Relaxed point defects in Rb2MgF4 (I4/mmm)

Each is one defect in a periodic cell, named by the atoms that it adds and removes. Nearby atoms may have rearranged, and its site needn't be the most stable one. Unless it was free, the lattice is the bulk crystal's, which may come from another functional.

One F vacancy (F35Mg9Rb18, net moment 1 μB), relaxed in r2SCAN+rVV10:
62
Lattice="-6.0416 -6.0416 -6.842 -6.0416 6.0416 -6.842 6.0416 6.0416 -6.842" pbc="T T T"
Rb -6.042 2.02 -15.721
Rb -2.02 2.02 -15.719
F -4.019 4.019 -15.654
Rb -2.02 6.042 -15.721
F -10.076 0 -13.677
Mg -8.054 0 -13.675
F -6.042 0 -13.681
Mg -4.029 0 -13.675
F -2.007 0 -13.677
F -8.055 2.013 -13.671
F -4.028 2.013 -13.671
F 0 2.007 -13.677
F -6.042 4.021 -13.666
Mg -4.028 4.028 -13.67
F -2.013 4.028 -13.671
Mg 0 4.029 -13.675
F -4.021 6.042 -13.666
F 0 6.042 -13.681
F -2.013 8.055 -13.671
Mg 0 8.054 -13.675
F 0 10.076 -13.677
F -8.049 0 -11.688
F -4.035 0 -11.688
F -4.037 4.037 -11.681
F 0 4.035 -11.688
F 0 8.049 -11.688
Rb -6.042 2.011 -11.63
Rb -2.051 2.051 -11.622
Rb -2.011 6.042 -11.63
Rb -4.022 -4.022 -8.877
Rb -4.021 0 -8.879
Rb -4.022 4.022 -8.877
Rb 0 4.021 -8.879
Rb 4.022 4.022 -8.877
F -6.042 -2.018 -8.822
F -2.023 -2.023 -8.812
Rb 0 0 -8.804
F -6.042 2.018 -8.822
F -2.023 2.023 -8.812
F 2.023 2.023 -8.812
F -2.018 6.042 -8.822
F 2.018 6.042 -8.822
F -4.028 -2.013 -6.829
Mg -2.013 -2.013 -6.828
F -2.02 0 -6.824
F -4.028 2.013 -6.829
Mg -2.013 2.013 -6.828
F 0 2.02 -6.824
Mg 2.013 2.013 -6.828
F -2.013 4.028 -6.829
F 2.013 4.028 -6.829
Rb -3.991 -3.991 -4.78
F -2.005 -2.005 -4.839
Rb -4.031 0 -4.789
Rb 0 0 -4.79
F -2.005 2.005 -4.839
F 2.005 2.005 -4.839
Rb -3.991 3.991 -4.78
Rb 0 4.031 -4.789
Rb 3.991 3.991 -4.78
F 0 0 -2.01
Mg 0 0 -0.046
